Relaxed structures from a DFT study of Cl on O's site in amorphous In-Ga-Zn oxide (In:Ga:Zn = 2:1:1)

They can include metastable forms and reference structures, such as a clean host or a free molecule. Learned potentials proposed many of the starting structures, and made any amorphous part.

A periodic cell (ClGa18In36O98Zn18, charge +1), relaxed in r2SCAN:
171
Lattice="13.1901 0 0 0 13.1901 0 0 0 13.1901" pbc="T T T"
O 1.989 1.381 0.086
O 6.488 4.083 0.144
O 13.023 13.039 0.139
O 4.418 6.418 0.224
In 7.028 2.073 0.267
O 1.272 10.348 0.304
O 10.735 1.242 0.424
Ga 9.282 4.844 0.54
O 2.825 4.231 0.567
O 9.661 11.467 0.598
In 5.71 11.553 0.595
O 11.095 4.953 0.726
In 9.813 9.48 0.659
Zn 4.736 4.43 0.868
O 11.859 8.825 0.916
Zn 7.139 7.26 0.967
O 4.807 2.273 1.089
O 0.032 3.189 1.112
Ga 1.858 2.866 1.222
O 4.213 10.166 1.189
O 8.703 3.18 1.274
O 1.935 7.2 1.291
In 3.878 8.13 1.468
Zn 12.329 1.502 1.577
In 0.608 11.844 1.697
O 8.255 5.79 1.866
O 8.485 8.488 1.94
O 4.455 12.817 2.036
O 7.16 1.018 2.149
Zn 9.722 1.732 2.096
O 7.074 11.277 2.166
O 5.812 7.845 2.449
Ga 5.318 1.177 2.463
In 11.884 4.537 2.598
In 7.458 4.041 2.803
Ga 12.102 9.1 2.771
Zn 6.867 9.476 2.782
O 12.233 10.922 2.794
O 13.133 0.347 2.916
O 2.413 2.38 2.883
O 5.486 4.614 2.877
Ga 8.018 12.683 2.871
O 9.765 13.178 2.923
O 2.01 11.214 3.04
O 11.169 2.655 3.067
In 1.643 6.666 3.354
In 9.101 7.008 3.407
Ga 3.603 11.997 3.43
O 0.523 4.853 3.467
O 3.166 8.187 3.473
O 13.186 7.945 3.638
O 10.75 5.828 3.843
O 10.552 8.605 3.842
In 3.779 3.536 3.929
In 5.157 6.496 3.919
Zn 1.343 1.212 4.003
In 11.499 12.605 4.012
O 5.173 1.94 4.08
O 3.306 5.533 4.154
O 8.309 2.956 4.313
O 4.677 10.738 4.276
O 7.352 6.582 4.75
O 7.417 9.749 4.66
Zn 9.352 9.847 4.686
O 7.55 12.889 4.692
O 2.741 13.121 4.739
Zn 10.229 2.748 4.811
Ga 3.643 9.271 4.846
Zn 1.329 11.526 4.844
In 11.929 7.164 5.143
O 10.34 11.299 5.332
In 6.791 1.89 5.353
In 0.463 4.127 5.449
O 10.706 0.915 5.504
O 0.706 2.099 5.575
O 4.679 7.825 5.6
In 6.225 11.416 5.58
O 12.952 12.191 5.621
O 2.292 10.092 5.778
O 3.223 3.002 5.895
O 0.591 6.158 5.873
O 11.611 3.605 6.031
In 6.758 8.318 6.086
In 9.193 12.87 6.244
O 6.076 3.781 6.291
O 5.314 0.064 6.351
Zn 12.307 1.469 6.459
Zn 7.383 5.274 6.455
In 3.343 0.893 6.552
O 12.367 8.775 6.643
O 10.867 6.459 6.797
In 11.934 10.811 6.796
Cl 9.14 8.721 6.883
O 7.892 1.269 7.017
O 8.889 4.21 7.029
O 5.559 9.911 6.995
Ga 4.415 3.735 7.105
Ga 10.663 4.708 7.184
O 7.723 11.657 7.249
Zn 0.8 7.312 7.367
O 6.493 6.795 7.512
In 4.291 7.239 7.627
In 2.112 10.483 7.76
O 3.89 5.239 8.028
O 2.354 8.233 8.033
O 10.474 11.916 8.037
O 2.491 12.692 7.968
In 6.46 0.005 8.076
O 4.341 2.163 8.113
Zn 11.348 7.783 8.123
O 12.684 1.186 8.304
In 8.267 2.741 8.454
O 0.141 10.973 8.483
In 8.868 10.496 8.732
Zn 0.659 13.007 8.793
O 11.231 4.391 8.933
O 9.986 1.698 8.959
O 12.985 7.092 8.982
In 5.394 10.095 9.083
Zn 7.152 7.245 9.337
O 10.705 9.287 9.385
Ga 10.128 13.141 9.42
O 4.671 8.208 9.452
O 6.683 1.424 9.604
In 11.868 2.521 9.629
O 9.048 6.953 9.553
O 7.333 9.33 9.598
O 3.121 10.44 9.579
O 5.447 12.115 9.577
Ga 4.961 2.17 9.841
O 8.056 4.177 9.827
Zn 4.219 5.261 9.946
O 8.594 12.232 9.899
Zn 12.359 10.267 9.977
In 2.585 8.416 10.213
In 3.285 12.454 10.179
In 9.843 5.154 10.383
O 5.92 6.343 10.625
O 1.242 12.887 10.64
O 5.06 3.737 10.704
Ga 10.01 8.056 10.663
O 3.833 1.157 10.819
Ga 12.951 6.807 10.76
O 10.971 0.327 11.032
O 3.118 6.476 10.961
In 7.066 12.921 11.132
O 11.184 6.736 11.212
O 13.176 2.37 11.303
O 0.602 8.421 11.317
O 10.682 3.371 11.433
In 6.856 4.674 11.408
Zn 7.37 9.396 11.63
O 0.469 5.482 11.829
Ga 4.908 7.388 11.843
O 11.99 10.547 11.801
O 8.275 1.397 11.934
Ga 0.752 0.827 11.976
Ga 10.041 1.731 11.99
O 9.188 8.894 12.005
O 3.536 8.831 12.077
O 6.712 11.093 12.062
O 8.687 5.489 12.173
O 3.625 11.994 12.313
In 12.424 3.974 12.528
O 6.356 8.178 12.706
O 5.954 0.341 12.815
In 2.266 5.989 12.844
Ga 13.073 9.386 12.761
In 11.15 12.291 12.761
In 3.933 0.895 12.888
Ga 3.043 10.393 12.95

A periodic cell (ClGa18In36O98Zn18, charge +1), relaxed in HSE06:
171
Lattice="13.1901 0 0 0 13.1901 0 0 0 13.1901" pbc="T T T"
O 2.006 1.402 0.063
O 6.469 4.055 0.099
O 13.048 13.03 0.136
O 4.413 6.44 0.243
In 7.023 2.066 0.259
O 1.291 10.35 0.309
O 10.753 1.237 0.421
O 2.829 4.243 0.55
Ga 9.267 4.831 0.542
O 9.754 11.435 0.644
In 5.721 11.563 0.616
O 11.081 4.932 0.718
In 9.837 9.457 0.652
Zn 4.74 4.425 0.866
O 11.88 8.83 0.919
Zn 7.139 7.261 0.979
O 4.798 2.258 1.08
O 0.045 3.192 1.101
Ga 1.872 2.876 1.208
O 4.235 10.152 1.161
O 8.678 3.177 1.278
O 1.95 7.206 1.287
In 3.88 8.137 1.492
Zn 12.339 1.517 1.587
In 0.61 11.84 1.704
O 8.258 5.774 1.88
O 8.504 8.472 1.931
O 7.161 1.014 2.134
Zn 9.729 1.729 2.076
O 4.477 12.81 2.063
O 7.09 11.28 2.167
Ga 5.326 1.182 2.456
O 5.809 7.848 2.462
In 11.866 4.562 2.585
In 7.463 4.033 2.814
Ga 12.109 9.099 2.775
Zn 6.902 9.474 2.782
O 12.262 10.915 2.814
O 9.763 -0.001 2.941
O 13.129 0.345 2.917
O 2.41 2.409 2.878
O 5.502 4.608 2.878
Ga 8.019 12.693 2.876
O 2.02 11.246 3.039
O 11.157 2.686 3.05
In 1.643 6.675 3.331
In 9.106 7.006 3.404
O 0.489 4.895 3.458
O 3.148 8.204 3.476
Ga 3.606 12.017 3.454
O 13.186 7.94 3.646
O 10.758 5.854 3.838
O 10.55 8.607 3.834
In 3.78 3.533 3.939
In 5.17 6.487 3.912
Zn 1.346 1.23 4.005
In 11.502 12.599 4.008
O 5.197 1.956 4.066
O 3.317 5.535 4.112
O 8.293 2.962 4.327
O 4.669 10.751 4.298
O 7.351 6.59 4.741
O 7.426 9.745 4.664
Zn 9.367 9.84 4.712
O 7.544 12.889 4.692
Zn 10.223 2.734 4.797
Ga 3.643 9.276 4.85
Zn 1.333 11.519 4.847
O 2.742 13.137 4.754
In 11.932 7.188 5.156
O 10.332 11.316 5.336
In 6.779 1.911 5.372
In 0.383 4.147 5.417
O 10.706 0.91 5.506
O 0.664 2.15 5.536
O 4.676 7.82 5.59
In 6.236 11.415 5.576
O 12.944 12.18 5.606
O 2.307 10.102 5.798
O 3.248 2.962 5.886
O 0.558 6.139 5.899
O 11.566 3.618 6.035
In 6.753 8.315 6.071
In 9.181 12.881 6.218
O 6.056 3.784 6.295
O 5.336 0.056 6.37
Zn 12.298 1.498 6.464
Zn 7.362 5.275 6.471
In 3.377 0.87 6.565
O 12.316 8.81 6.63
O 10.869 6.466 6.798
In 11.922 10.833 6.791
Cl 9.119 8.716 6.893
O 7.89 1.275 7.018
O 5.588 9.912 6.975
Ga 4.397 3.726 7.109
O 8.866 4.223 7.065
Ga 10.637 4.725 7.194
O 7.74 11.663 7.234
Zn 0.835 7.202 7.428
O 6.482 6.807 7.499
In 4.288 7.231 7.605
In 2.082 10.473 7.77
O 3.877 5.243 8.012
O 2.349 8.212 8.041
O 2.497 12.685 7.964
O 4.328 2.16 8.115
Zn 11.37 7.802 8.113
O 10.472 11.902 8.058
In 6.488 13.175 8.086
O 12.706 1.225 8.303
In 8.283 2.73 8.462
O 0.129 10.987 8.473
In 8.856 10.497 8.719
Zn 0.677 13.037 8.785
O 11.204 4.384 8.94
O 9.99 1.685 8.972
O 12.976 7.083 9.008
In 5.39 10.09 9.047
Zn 7.118 7.266 9.337
O 4.676 8.208 9.402
O 10.678 9.28 9.389
Ga 10.104 13.129 9.428
O 6.681 1.405 9.6
In 11.862 2.528 9.626
O 9.006 6.934 9.586
O 7.323 9.351 9.601
O 3.115 10.433 9.56
O 5.448 12.092 9.562
Ga 4.967 2.161 9.829
O 8.069 4.13 9.859
Zn 4.198 5.267 9.944
O 8.554 12.237 9.87
Zn 12.316 10.287 9.956
In 2.609 8.407 10.206
In 3.29 12.441 10.174
In 9.829 5.144 10.397
O 5.895 6.35 10.635
O 1.263 12.911 10.629
O 5.067 3.741 10.656
Ga 9.987 8.044 10.659
O 3.859 1.134 10.809
Ga 12.943 6.807 10.787
O 10.94 0.291 11.043
O 3.103 6.476 10.969
In 7.061 12.918 11.141
O 11.169 6.733 11.201
O 13.156 2.357 11.3
O 10.683 3.355 11.438
In 6.843 4.681 11.388
O 0.632 8.388 11.35
Zn 7.374 9.415 11.639
O 12.028 10.551 11.795
O 0.455 5.476 11.852
Ga 4.916 7.392 11.875
Ga 0.763 0.831 11.973
O 8.279 1.368 11.957
Ga 10.043 1.713 11.992
O 3.567 8.846 12.042
O 9.202 8.913 12.001
O 6.748 11.116 12.106
O 8.674 5.469 12.178
O 3.619 11.994 12.304
In 12.421 3.958 12.528
O 6.38 8.169 12.7
O 5.947 0.34 12.817
In 2.261 5.997 12.845
Ga 13.098 9.388 12.759
In 11.183 12.281 12.763
In 3.936 0.89 12.869
Ga 3.057 10.39 12.94

A periodic cell (ClGa18In36O98Zn18, charge -1), relaxed in r2SCAN:
171
Lattice="13.1901 0 0 0 13.1901 0 0 0 13.1901" pbc="T T T"
O 1.968 1.337 0.13
O 4.412 6.401 0.109
O 12.967 13.102 0.122
In 7.018 2.103 0.329
O 1.291 10.391 0.287
O 10.612 1.28 0.471
O 2.782 4.19 0.494
Ga 9.136 4.803 0.63
In 9.841 9.5 0.646
In 5.754 11.522 0.628
O 9.645 11.484 0.576
O 10.979 4.878 0.738
Zn 4.709 4.396 0.782
O 11.896 8.869 0.89
Zn 7.155 7.245 0.986
O 4.83 2.239 1.138
O 13.168 3.183 1.104
Ga 1.802 2.861 1.216
O 4.243 10.125 1.171
O 1.99 7.179 1.262
In 3.95 8.082 1.41
O 8.506 3.227 1.471
Zn 12.201 1.537 1.618
In 0.644 11.948 1.647
O 8.2 5.81 1.947
O 8.518 8.505 1.867
O 7.22 0.884 2.133
O 4.494 12.819 2.071
Zn 9.558 1.75 2.203
O 7.11 11.187 2.178
Ga 5.417 1.152 2.496
O 5.836 7.781 2.478
In 11.824 4.511 2.595
O 5.279 4.619 2.697
Ga 12.166 9.179 2.741
O 12.297 11 2.742
Zn 6.91 9.409 2.845
O 13.13 0.413 2.915
O 2.375 2.362 2.869
Ga 8.038 12.581 2.92
O 2.035 11.277 2.982
O 9.766 13.15 2.974
O 11.089 2.646 3.107
In 7.31 4.229 3.164
In 1.601 6.656 3.306
O 0.479 4.845 3.419
In 9.17 7.107 3.437
O 3.266 8.076 3.471
Ga 3.61 12.041 3.464
O 0.07 8.032 3.615
O 10.85 5.923 3.779
O 10.657 8.736 3.802
In 3.776 3.509 3.851
In 4.906 6.452 3.901
Zn 1.332 1.216 4.049
O 5.331 2.047 4.044
In 11.524 12.618 4.024
O 3.117 5.45 4.229
O 4.688 10.757 4.251
O 8.261 2.831 4.385
Zn 9.346 9.824 4.724
O 7.538 12.765 4.739
O 6.666 5.579 4.814
Ga 3.719 9.255 4.804
O 7.386 9.733 4.75
Zn 1.308 11.431 4.781
O 2.755 13.133 4.774
Zn 10.174 2.709 4.896
In 11.958 7.228 5.112
In 0.472 4.199 5.419
O 10.399 11.262 5.35
O 10.743 0.889 5.545
In 6.804 1.687 5.451
In 7.264 7.661 5.53
O 0.793 2.173 5.63
O 4.929 7.966 5.552
O 12.996 12.186 5.585
O 2.258 9.987 5.66
In 6.155 11.274 5.702
O 3.447 2.974 5.847
O 0.6 6.226 5.839
O 11.648 3.606 6.037
In 9.219 12.76 6.25
O 5.374 0.15 6.397
Zn 12.336 1.547 6.471
In 3.361 0.918 6.587
Zn 7.285 5.008 6.626
O 12.436 8.777 6.622
O 10.916 6.467 6.787
In 12.021 10.82 6.822
O 6.279 3.332 6.935
O 8.971 4.137 6.989
Cl 9.229 8.792 6.955
O 8.012 1.083 7.089
Ga 4.46 3.67 7.214
Ga 10.704 4.722 7.2
O 4.82 10.367 7.195
Zn 0.875 7.482 7.282
O 7.637 11.496 7.282
O 6.663 6.83 7.412
In 4.499 7.368 7.542
In 2.617 10.544 7.613
O 4.055 5.333 7.893
O 2.501 8.269 7.948
O 2.541 12.7 7.982
Zn 11.416 7.793 8.107
O 10.454 11.936 8.055
In 6.516 13.107 8.145
O 12.685 1.172 8.316
O 3.975 2.201 8.258
In 8.15 2.728 8.401
O 0.216 10.981 8.451
Zn 0.661 12.94 8.745
In 8.899 10.491 8.778
O 9.95 1.777 8.997
O 11.292 4.437 8.951
O 13.1 7.16 8.957
In 5.386 10.155 9.214
Zn 7.22 7.283 9.27
Ga 10.072 0.019 9.393
O 10.783 9.304 9.402
O 4.718 8.233 9.463
O 6.6 1.462 9.574
In 11.864 2.533 9.626
O 9.095 6.971 9.568
O 7.332 9.352 9.616
O 8.076 4.236 9.734
O 3.097 10.467 9.671
O 5.438 12.176 9.698
Zn 4.222 5.348 9.831
O 8.496 12.317 9.818
Ga 4.872 2.169 9.853
Zn 12.443 10.327 9.951
In 2.572 8.431 10.139
In 3.248 12.488 10.236
In 9.847 5.152 10.401
O 5.028 3.803 10.561
O 5.964 6.375 10.554
O 1.212 12.931 10.634
Ga 12.991 6.82 10.726
Ga 10.078 8.072 10.654
O 3.829 1.168 10.933
O 3.067 6.482 10.862
O 10.896 0.338 11.037
O 11.226 6.731 11.197
In 7.031 12.958 11.173
O 13.166 2.408 11.313
In 6.846 4.659 11.304
O 0.623 8.432 11.322
O 10.674 3.365 11.413
Zn 7.399 9.379 11.659
O 0.452 5.489 11.832
Ga 4.941 7.41 11.764
O 12.025 10.6 11.775
O 8.218 1.467 11.925
Ga 0.742 0.869 11.973
Ga 9.994 1.751 11.999
O 3.548 8.814 12.039
O 9.242 8.941 11.967
O 6.733 11.084 12.069
O 8.669 5.422 12.195
O 3.618 11.99 12.352
In 12.371 4.009 12.536
O 6.364 8.163 12.712
Ga 13.096 9.431 12.734
In 11.128 12.312 12.749
In 2.285 5.981 12.779
O 5.967 0.316 12.882
Ga 3.064 10.364 12.939
In 3.935 0.854 12.988
O 6.408 4.04 13.168

A periodic cell (ClGa18In36O98Zn18, charge -1), relaxed in HSE06:
171
Lattice="13.1901 0 0 0 13.1901 0 0 0 13.1901" pbc="T T T"
O 1.987 1.37 0.096
O 4.398 6.428 0.13
O 13.001 13.083 0.111
In 7.011 2.095 0.318
O 1.316 10.382 0.288
O 10.639 1.273 0.462
O 2.78 4.215 0.484
Ga 9.132 4.793 0.636
In 9.877 9.475 0.647
O 9.746 11.452 0.631
O 10.975 4.864 0.733
In 5.773 11.534 0.661
Zn 4.706 4.388 0.788
O 11.924 8.865 0.901
Zn 7.174 7.252 1.014
O 4.819 2.221 1.127
O 13.181 3.188 1.094
O 4.268 10.112 1.137
Ga 1.816 2.875 1.198
O 1.999 7.192 1.256
In 3.954 8.091 1.436
O 8.485 3.222 1.462
Zn 12.216 1.552 1.628
In 0.641 11.932 1.648
O 8.551 8.498 1.874
O 8.215 5.797 1.968
O 7.216 0.882 2.121
O 4.514 12.81 2.092
Zn 9.571 1.749 2.166
O 7.129 11.194 2.195
Ga 5.418 1.157 2.489
O 5.839 7.783 2.492
In 11.814 4.534 2.583
O 5.287 4.6 2.701
Ga 12.178 9.167 2.752
O 12.333 10.983 2.772
O 13.123 0.401 2.911
O 2.374 2.387 2.858
Zn 6.953 9.406 2.857
Ga 8.041 12.599 2.934
O 2.048 11.305 2.973
O 9.767 13.163 2.987
O 11.079 2.675 3.085
In 7.309 4.231 3.171
In 1.605 6.657 3.282
O 0.453 4.878 3.417
In 9.177 7.108 3.455
O 3.266 8.08 3.469
Ga 3.612 12.061 3.484
O 0.08 8.02 3.627
O 10.859 5.941 3.774
O 10.67 8.732 3.813
In 3.777 3.502 3.859
In 4.913 6.444 3.894
Zn 1.331 1.232 4.039
O 5.334 2.04 4.041
In 11.522 12.608 4.022
O 3.126 5.452 4.186
O 4.686 10.772 4.264
O 8.242 2.848 4.4
O 7.54 12.777 4.747
O 6.649 5.575 4.81
Ga 3.73 9.259 4.795
O 7.389 9.731 4.768
Zn 9.361 9.808 4.756
Zn 1.296 11.408 4.762
O 2.755 13.151 4.78
Zn 10.169 2.695 4.872
In 11.962 7.231 5.121
In 0.408 4.22 5.405
O 10.388 11.273 5.362
O 10.743 0.884 5.541
In 6.795 1.7 5.463
In 7.268 7.652 5.522
O 4.92 7.959 5.542
O 0.749 2.218 5.584
O 12.984 12.16 5.566
O 2.278 9.996 5.658
In 6.172 11.283 5.692
O 3.457 2.951 5.843
O 0.572 6.214 5.867
O 11.607 3.622 6.037
In 9.217 12.774 6.25
O 5.391 0.153 6.407
Zn 12.324 1.577 6.471
In 3.389 0.901 6.588
Zn 7.258 5.001 6.628
O 12.416 8.79 6.623
O 10.906 6.473 6.785
In 12.01 10.829 6.819
O 6.258 3.326 6.935
O 8.943 4.152 7.03
Cl 9.208 8.785 6.976
O 8.01 1.09 7.091
Ga 4.441 3.659 7.218
Ga 10.674 4.734 7.209
O 4.838 10.397 7.178
Zn 0.865 7.47 7.306
O 7.639 11.507 7.276
O 6.655 6.833 7.394
In 4.485 7.342 7.507
In 2.668 10.55 7.59
O 4.044 5.326 7.886
O 2.499 8.27 7.939
O 2.549 12.688 7.965
Zn 11.415 7.8 8.105
O 10.428 11.941 8.06
In 6.526 13.099 8.15
O 12.709 1.218 8.309
O 3.965 2.189 8.254
In 8.158 2.721 8.412
O 0.149 11.02 8.459
Zn 0.662 12.955 8.737
In 8.883 10.496 8.768
O 9.948 1.764 9.018
O 11.26 4.43 8.957
O 13.084 7.165 8.975
In 5.391 10.147 9.181
Zn 7.179 7.305 9.265
Ga 10.045 0.008 9.406
O 4.735 8.226 9.383
O 10.739 9.301 9.409
O 6.599 1.447 9.567
In 11.855 2.54 9.62
O 9.043 6.951 9.608
O 7.325 9.373 9.63
O 3.104 10.463 9.641
O 5.449 12.152 9.694
Ga 4.878 2.166 9.838
O 8.082 4.188 9.777
Zn 4.196 5.36 9.836
O 8.472 12.308 9.818
Zn 12.383 10.349 9.944
In 2.605 8.423 10.118
In 3.254 12.478 10.227
In 9.831 5.141 10.417
O 5.039 3.811 10.507
O 5.932 6.391 10.578
O 1.238 12.959 10.616
Ga 12.987 6.821 10.741
Ga 10.049 8.059 10.655
O 3.862 1.147 10.918
O 3.033 6.484 10.862
O 10.874 0.302 11.046
O 11.213 6.729 11.176
In 7.02 12.946 11.18
O 13.143 2.396 11.307
In 6.83 4.674 11.295
O 10.671 3.352 11.422
O 0.66 8.395 11.355
Zn 7.411 9.4 11.678
O 0.434 5.485 11.85
Ga 4.961 7.422 11.814
O 12.052 10.588 11.785
O 8.224 1.427 11.95
Ga 0.754 0.875 11.964
Ga 9.996 1.733 11.997
O 3.599 8.839 11.982
O 9.254 8.945 11.98
O 6.769 11.104 12.122
O 8.654 5.405 12.206
O 3.601 11.993 12.337
In 12.368 3.993 12.534
O 6.399 8.156 12.724
Ga 13.125 9.418 12.735
In 11.162 12.301 12.749
In 2.272 5.999 12.777
O 5.958 0.31 12.884
Ga 3.084 10.36 12.92
In 3.938 0.847 12.966
O 6.375 4.005 13.126

A periodic cell (Ga18In36O99Zn18), relaxed in r2SCAN:
171
Lattice="13.1901 0 0 0 13.1901 0 0 0 13.1901" pbc="T T T"
O 12.972 12.96 0.042
O 1.95 1.382 0.107
O 6.469 4.111 0.115
In 7.027 2.096 0.233
O 4.371 6.514 0.247
O 10.955 1.796 0.348
O 1.257 10.345 0.308
O 10.05 11.487 0.425
O 2.817 4.317 0.501
Ga 9.288 4.858 0.546
In 5.701 11.566 0.594
O 11.105 4.957 0.715
In 9.785 9.534 0.674
Zn 4.714 4.519 0.818
O 4.753 2.319 1.031
Zn 7.129 7.327 0.977
O 11.81 8.838 1.091
O 4.199 10.15 1.119
Ga 1.921 2.927 1.19
O 0.1 3.271 1.176
O 8.644 3.225 1.296
O 2 7.172 1.486
Zn 12.382 1.551 1.611
In 3.893 8.156 1.572
In 0.539 11.845 1.662
O 8.24 5.829 1.837
Zn 9.797 1.827 1.995
O 8.509 8.534 1.953
O 4.44 12.86 1.997
O 7.095 1.057 2.119
O 7.145 11.303 2.122
Ga 5.26 1.253 2.426
O 5.863 7.907 2.478
In 11.981 4.548 2.584
O 9.743 0.059 2.78
In 7.41 4.094 2.828
O 13.129 0.359 2.897
O 2.437 2.475 2.883
O 5.437 4.726 2.864
Ga 12.055 9.109 2.945
Zn 6.923 9.539 2.858
O 12.287 10.922 2.938
Ga 7.985 12.768 2.862
O 1.986 11.283 2.975
O 11.2 2.69 3.08
In 9.156 7.014 3.364
Ga 3.56 12.062 3.394
In 1.69 6.738 3.506
O 3.3 8.188 3.626
O 0.529 4.959 3.656
O 10.815 5.858 3.742
O 0.005 7.987 3.819
Zn 1.341 1.295 3.97
O 5.17 2.038 4.031
In 3.775 3.629 3.985
In 5.176 6.601 3.977
O 10.513 8.597 4.004
In 11.415 12.629 3.952
O 4.694 10.815 4.17
O 8.267 2.983 4.322
O 3.355 5.613 4.414
O 7.452 6.517 4.718
O 7.527 12.911 4.676
O 2.71 13.169 4.712
Zn 10.211 2.742 4.792
O 7.368 9.763 4.759
Zn 1.238 11.578 4.758
Ga 3.749 9.387 4.956
Zn 9.339 9.747 5.064
In 11.871 7.083 5.214
O 10.333 11.316 5.309
In 6.757 1.876 5.36
O 10.664 0.905 5.464
O 0.656 2.101 5.572
In 0.37 4.136 5.591
O 4.969 8.02 5.641
O 2.189 10.12 5.62
In 6.115 11.447 5.595
O 12.903 12.296 5.627
O 3.18 3.008 5.926
O 11.516 3.689 5.957
In 7.141 8.156 6.112
O 6.016 3.781 6.229
In 9.137 12.857 6.228
O 5.315 0.212 6.293
O 0.308 6.115 6.275
Zn 12.39 1.137 6.385
In 3.309 0.928 6.544
Zn 7.383 5.172 6.458
O 10.425 6.458 6.618
O 12.129 8.706 6.789
In 11.945 10.821 6.793
O 8.902 9.037 6.922
O 7.862 1.234 7.048
O 4.765 10.408 7.011
Ga 4.399 3.731 7.12
O 8.834 4.085 7.052
Ga 10.563 4.712 7.133
O 7.546 11.638 7.205
O 6.565 6.729 7.502
In 4.296 7.21 7.482
Zn 0.578 7.624 7.488
In 2.433 10.559 7.591
Zn 10.328 7.934 7.793
O 2.414 8.242 7.767
O 10.406 11.933 7.925
O 3.925 5.246 8.028
O 2.514 12.747 7.973
In 6.365 0.026 8.087
O 4.36 2.168 8.135
O 12.667 1.081 8.282
O 0.248 10.896 8.348
In 8.237 2.684 8.526
In 8.771 10.45 8.565
O 11.274 4.455 8.837
Zn 0.621 12.861 8.8
O 9.984 1.674 8.971
In 5.278 10.117 9.042
Zn 7.108 7.277 9.342
O 4.659 8.167 9.291
O 10.601 9.321 9.279
Ga 10.098 13.096 9.348
In 11.884 2.537 9.519
O 9.072 7.029 9.459
O 0.401 7.884 9.53
O 6.67 1.431 9.641
O 7.226 9.352 9.552
O 3.073 10.429 9.575
O 5.432 12.13 9.636
Zn 12.596 9.687 9.666
O 8.05 4.237 9.79
O 8.541 12.205 9.786
Ga 4.941 2.187 9.877
Zn 4.228 5.303 9.954
In 2.563 8.33 10.025
In 3.264 12.452 10.182
In 9.872 5.163 10.325
Ga 10.055 8.122 10.625
O 5.093 3.774 10.685
O 5.915 6.405 10.655
O 1.218 12.819 10.651
O 3.765 1.187 10.817
O 10.968 0.191 10.971
O 3.118 6.481 10.969
O 11.236 6.759 11.014
Ga 13.043 6.767 10.96
In 7.111 12.9 11.136
O 13.132 2.279 11.245
O 10.665 3.313 11.252
In 6.877 4.732 11.398
Zn 7.366 9.397 11.585
O 12.24 10.04 11.575
O 0.446 5.207 11.721
Ga 10.127 1.637 11.94
Ga 4.854 7.44 11.866
O 3.543 8.902 11.88
Ga 0.754 0.807 11.958
O 8.352 1.314 11.995
O 9.201 8.88 12
O 8.75 5.483 12.139
O 0.811 7.796 12.171
O 6.857 11.113 12.156
In 11.478 11.855 12.279
O 3.622 11.992 12.31
In 12.327 3.792 12.547
O 6.351 8.214 12.695
O 5.94 0.367 12.771
In 3.908 0.888 12.879
In 2.129 6.106 12.863
Ga 3.018 10.363 12.883
Ga 13.134 9.15 12.975
